Relaxed structures: Fm-3m BaO(100) on R-3m Ba3P2O8(01-15)

8 cells of BaO(100) on 2 of Ba3P2O8(01-15), with [001] along [2-1-10]; the film is strained by +1.1% and −3.5% in the plane and +1.1% along its normal. The learned potential PET-MAD placed the film on the substrate, for up to three pairs of terminations. DFT then relaxed up to 6 Å on each side of the interface, with the rest of the substrate held and the rest of the film rigid, and the same atoms of each slab alone.

The interface (92 Ba, 152 O and 24 P atoms), relaxed in r2SCAN+rVV10:
268
Lattice="5.575 0 0 0 21.288 0 0 0 50.4" pbc="T T F"
O 0.42 1.7 6.63
O 3.208 12.344 6.63
O 1.255 5.199 6.723
O 4.043 15.843 6.723
O 4.25 5.094 6.861
O 1.462 15.738 6.861
O 2.864 9.874 7.25
O 0.076 20.518 7.25
Ba 2.609 3.121 7.556
P 5.573 5.345 7.581
Ba 5.396 13.765 7.556
P 2.785 15.989 7.581
P 0.131 0.714 7.741
P 2.919 11.358 7.741
Ba 2.802 7.083 7.801
Ba 0.065 9.55 7.774
Ba 0.015 17.727 7.801
Ba 2.852 20.194 7.774
O 5.551 6.863 8.048
O 2.763 17.507 8.048
O 4.357 1.027 8.472
O 1.569 11.671 8.472
O 1.304 0.859 8.78
O 0.115 4.442 8.833
O 4.091 11.503 8.78
O 2.902 15.086 8.833
O 2.803 5.55 9.868
O 1.534 8.732 9.867
O 4.066 8.718 9.891
O 0.015 16.194 9.868
O 1.279 19.362 9.891
O 4.322 19.376 9.867
O 2.787 3.064 10.345
O 0 13.708 10.345
Ba 5.559 2.567 10.64
Ba 2.772 13.211 10.64
Ba 0.005 6.67 10.838
P 2.796 8.924 10.751
Ba 2.792 17.314 10.838
P 0.009 19.568 10.751
P 2.788 4.487 10.973
P 0.001 15.131 10.973
Ba 2.78 0.219 11.058
Ba 5.568 10.863 11.058
O 2.779 10.374 11.303
O 5.566 21.018 11.303
O 1.528 4.659 11.861
O 4.047 4.659 11.861
O 2.787 7.915 11.907
O 1.26 15.303 11.861
O 4.315 15.303 11.861
O 0 18.559 11.907
O 1.528 1.722 13.03
O 4.047 1.722 13.03
O 0 9.111 12.985
O 1.26 12.366 13.03
O 4.315 12.366 13.03
O 2.787 19.755 12.985
O 0 6.659 13.593
O 2.787 17.303 13.593
P 2.787 1.925 13.907
Ba 2.787 6.189 13.901
P 0 12.569 13.907
Ba 0 16.833 13.901
Ba 2.787 10.338 14.026
Ba 0 20.982 14.026
P 0 8.106 14.145
P 2.787 18.75 14.145
Ba 0 3.843 14.152
Ba 2.787 14.487 14.152
O 2.787 3.372 14.459
O 0 14.016 14.459
O 1.26 8.309 15.022
O 4.315 8.309 15.022
O 1.528 18.953 15.022
O 4.047 18.953 15.022
O 2.787 0.921 15.067
O 0 11.565 15.067
O 0 2.117 16.145
O 2.787 12.761 16.145
O 1.26 5.373 16.191
O 4.315 5.373 16.191
O 1.528 16.017 16.191
O 4.047 16.017 16.191
O 2.787 10.309 16.754
O 0 20.953 16.754
P 0 5.575 17.068
Ba 0 9.839 17.061
P 2.787 16.22 17.068
Ba 2.787 20.483 17.061
Ba 2.787 3.344 17.186
Ba 0 13.988 17.186
P 0 1.112 17.305
Ba 2.787 7.493 17.312
P 2.787 11.756 17.305
Ba 0 18.137 17.312
O 0 7.022 17.619
O 2.787 17.666 17.619
O 1.26 1.315 18.182
O 4.315 1.315 18.182
O 0 4.571 18.228
O 1.528 11.959 18.182
O 4.047 11.959 18.182
O 2.787 15.215 18.228
O 2.787 5.767 19.306
O 0 16.411 19.306
O 1.528 9.023 19.351
O 4.047 9.023 19.351
O 1.26 19.667 19.351
O 4.315 19.667 19.351
O 2.792 3.313 19.888
O 0.001 13.965 19.952
Ba 0.002 2.886 20.204
P 2.787 9.199 20.237
Ba 2.793 13.511 20.241
P 5.574 19.87 20.223
Ba 2.785 0.508 20.392
Ba 0.006 6.982 20.387
Ba 2.772 17.64 20.357
P 2.79 4.754 20.457
P 5.562 15.424 20.489
Ba 0.005 11.122 20.58
O 5.574 0.032 20.769
O 2.786 10.63 20.851
O 1.535 4.952 21.341
O 4.048 4.958 21.338
O 2.785 8.162 21.375
O 1.24 15.627 21.381
O 4.298 15.648 21.353
O 5.573 18.875 21.397
O 2.775 19.995 22.307
O 1.515 2.045 22.386
O 4.06 2.059 22.366
O 5.545 9.185 22.477
O 4.252 12.785 22.472
O 1.172 12.572 22.894
O 2.757 17.595 23.118
O 0.044 6.745 23.241
P 2.793 2.176 23.257
Ba 2.805 6.397 23.336
Ba 5.538 17.285 23.437
Ba 5.547 21.273 23.389
P 5.375 12.9 23.55
Ba 2.885 10.464 23.587
P 2.764 19.106 23.555
P 0.022 8.243 23.706
Ba 2.685 14.85 23.692
Ba 0.008 3.836 23.799
O 2.793 3.563 23.953
O 5.424 14.356 24.109
O 2.814 1.042 24.271
O 1.495 19.313 24.401
O 4.043 19.296 24.395
O 4.315 8.432 24.537
O 1.313 8.5 24.504
O 5.001 11.879 24.631
O 0.008 2.546 25.915
O 2.721 15.546 26.099
Ba 2.873 2.311 26.609
Ba 0.123 10.268 26.768
Ba 2.875 18.297 26.825
Ba 2.905 7.739 26.949
Ba 0.108 15.442 26.876
Ba 0.131 20.749 26.93
O 2.852 5.053 27.04
O 2.829 10.388 26.988
Ba 2.982 12.889 27.084
O 0.052 18.14 27.147
Ba 0.103 5.11 27.153
O 0.057 7.607 27.342
O 2.72 20.93 27.26
O 0.419 12.979 27.356
O 0.065 20.967 29.549
O 0.097 4.859 29.692
Ba 2.895 4.979 29.729
O 2.987 12.994 29.736
O 0.059 15.61 29.712
Ba 0.1 18.242 29.732
O 2.88 18.187 29.741
Ba 2.887 20.927 29.735
O 2.892 2.332 29.836
Ba 0.11 7.689 29.847
O 2.888 7.655 29.797
O 0.057 10.276 29.822
Ba 2.895 10.277 29.752
Ba 0.154 12.901 29.834
Ba 0.109 2.267 29.871
Ba 2.893 15.61 29.858
O 0.106 2.3 32.584
Ba 2.893 2.3 32.584
Ba 0.106 4.961 32.584
O 2.893 4.961 32.584
O 0.106 7.622 32.584
Ba 2.893 7.622 32.584
Ba 0.106 10.283 32.584
O 2.893 10.283 32.584
O 0.106 12.944 32.584
Ba 2.893 12.944 32.584
Ba 0.106 15.605 32.584
O 2.893 15.605 32.584
O 0.106 18.266 32.584
Ba 2.893 18.266 32.584
Ba 0.106 20.927 32.584
O 2.893 20.927 32.584
Ba 0.106 2.3 35.374
O 2.893 2.3 35.374
O 0.106 4.961 35.374
Ba 2.893 4.961 35.374
Ba 0.106 7.622 35.374
O 2.893 7.622 35.374
O 0.106 10.283 35.374
Ba 2.893 10.283 35.374
Ba 0.106 12.944 35.374
O 2.893 12.944 35.374
O 0.106 15.605 35.374
Ba 2.893 15.605 35.374
Ba 0.106 18.266 35.374
O 2.893 18.266 35.374
O 0.106 20.927 35.374
Ba 2.893 20.927 35.374
O 0.106 2.3 38.164
Ba 2.893 2.3 38.164
Ba 0.106 4.961 38.164
O 2.893 4.961 38.164
O 0.106 7.622 38.164
Ba 2.893 7.622 38.164
Ba 0.106 10.283 38.164
O 2.893 10.283 38.164
O 0.106 12.944 38.164
Ba 2.893 12.944 38.164
Ba 0.106 15.605 38.164
O 2.893 15.605 38.164
O 0.106 18.266 38.164
Ba 2.893 18.266 38.164
Ba 0.106 20.927 38.164
O 2.893 20.927 38.164
Ba 0.111 2.301 40.967
O 2.878 2.301 41.031
O 0.091 4.962 41.031
Ba 2.898 4.963 40.967
Ba 0.111 7.623 40.967
O 2.878 7.623 41.031
O 0.091 10.284 41.031
Ba 2.898 10.284 40.967
Ba 0.111 12.945 40.967
O 2.878 12.945 41.031
O 0.091 15.606 41.031
Ba 2.898 15.607 40.967
Ba 0.111 18.267 40.967
O 2.878 18.267 41.031
O 0.091 20.928 41.031
Ba 2.898 20.928 40.967
O 0.102 2.29 43.576
O 2.889 4.951 43.576
O 0.102 7.612 43.576
O 2.889 10.273 43.576
O 0.102 12.934 43.576
O 2.889 15.595 43.576
O 0.102 18.256 43.576
O 2.889 20.917 43.576
Ba 2.893 2.297 43.732
Ba 0.105 4.958 43.732
Ba 2.893 7.619 43.732
Ba 0.105 10.28 43.732
Ba 2.893 12.941 43.732
Ba 0.105 15.602 43.732
Ba 2.893 18.263 43.732
Ba 0.105 20.924 43.732

The strained slab of Fm-3m BaO(100) alone (56 Ba and 56 O atoms), relaxed in r2SCAN+rVV10:
112
Lattice="5.575 0 0 0 21.288 0 0 0 30.24" pbc="T T F"
Ba 2.887 2.31 6.77
Ba 0.102 4.971 6.77
Ba 2.89 7.632 6.77
Ba 0.105 10.293 6.769
Ba 2.897 12.954 6.77
Ba 0.103 15.616 6.77
Ba 2.887 18.276 6.771
Ba 0.098 20.937 6.771
O 0.084 2.312 6.92
O 2.87 4.973 6.92
O 0.084 7.634 6.92
O 2.868 10.295 6.92
O 0.076 12.956 6.92
O 2.868 15.617 6.921
O 0.085 18.279 6.921
O 2.873 20.94 6.92
O 2.887 2.313 9.441
O 0.099 4.973 9.442
O 2.887 7.635 9.441
O 0.1 10.295 9.44
O 2.888 12.956 9.441
O 0.1 15.617 9.441
O 2.887 18.279 9.442
O 0.099 20.939 9.442
Ba 0.101 2.312 9.532
Ba 2.889 4.973 9.532
Ba 0.102 7.634 9.532
Ba 2.89 10.295 9.531
Ba 0.104 12.956 9.532
Ba 2.89 15.617 9.532
Ba 0.102 18.278 9.532
Ba 2.889 20.939 9.532
O 0.106 2.314 12.335
Ba 2.893 2.314 12.335
Ba 0.106 4.976 12.335
O 2.893 4.976 12.335
O 0.106 7.636 12.335
Ba 2.893 7.636 12.335
Ba 0.106 10.297 12.335
O 2.893 10.297 12.335
O 0.106 12.958 12.335
Ba 2.893 12.958 12.335
Ba 0.106 15.62 12.335
O 2.893 15.62 12.335
O 0.106 18.28 12.335
Ba 2.893 18.28 12.335
Ba 0.106 20.942 12.335
O 2.893 20.942 12.335
Ba 0.106 2.314 15.126
O 2.893 2.314 15.126
O 0.106 4.976 15.126
Ba 2.893 4.976 15.126
Ba 0.106 7.636 15.126
O 2.893 7.636 15.126
O 0.106 10.297 15.126
Ba 2.893 10.297 15.126
Ba 0.106 12.958 15.126
O 2.893 12.958 15.126
O 0.106 15.62 15.126
Ba 2.893 15.62 15.126
Ba 0.106 18.28 15.126
O 2.893 18.28 15.126
O 0.106 20.942 15.126
Ba 2.893 20.942 15.126
O 0.106 2.314 17.916
Ba 2.893 2.314 17.916
Ba 0.106 4.976 17.916
O 2.893 4.976 17.916
O 0.106 7.636 17.916
Ba 2.893 7.636 17.916
Ba 0.106 10.297 17.916
O 2.893 10.297 17.916
O 0.106 12.958 17.916
Ba 2.893 12.958 17.916
Ba 0.106 15.62 17.916
O 2.893 15.62 17.916
O 0.106 18.28 17.916
Ba 2.893 18.28 17.916
Ba 0.106 20.942 17.916
O 2.893 20.942 17.916
Ba 0.11 2.316 20.718
Ba 2.898 4.977 20.718
Ba 0.11 7.638 20.718
Ba 2.898 10.299 20.718
Ba 0.11 12.96 20.718
Ba 2.898 15.621 20.718
Ba 0.11 18.282 20.718
Ba 2.898 20.943 20.718
O 2.878 2.315 20.782
O 0.091 4.976 20.782
O 2.878 7.637 20.782
O 0.091 10.298 20.782
O 2.878 12.959 20.782
O 0.091 15.62 20.782
O 2.878 18.281 20.782
O 0.091 20.942 20.782
O 0.101 2.304 23.328
O 2.889 4.965 23.328
O 0.101 7.626 23.328
O 2.889 10.287 23.328
O 0.101 12.948 23.328
O 2.889 15.609 23.328
O 0.101 18.27 23.328
O 2.889 20.931 23.328
Ba 2.892 2.311 23.484
Ba 0.105 4.972 23.484
Ba 2.892 7.633 23.484
Ba 0.105 10.294 23.484
Ba 2.892 12.955 23.484
Ba 0.105 15.616 23.484
Ba 2.892 18.277 23.484
Ba 0.105 20.938 23.484
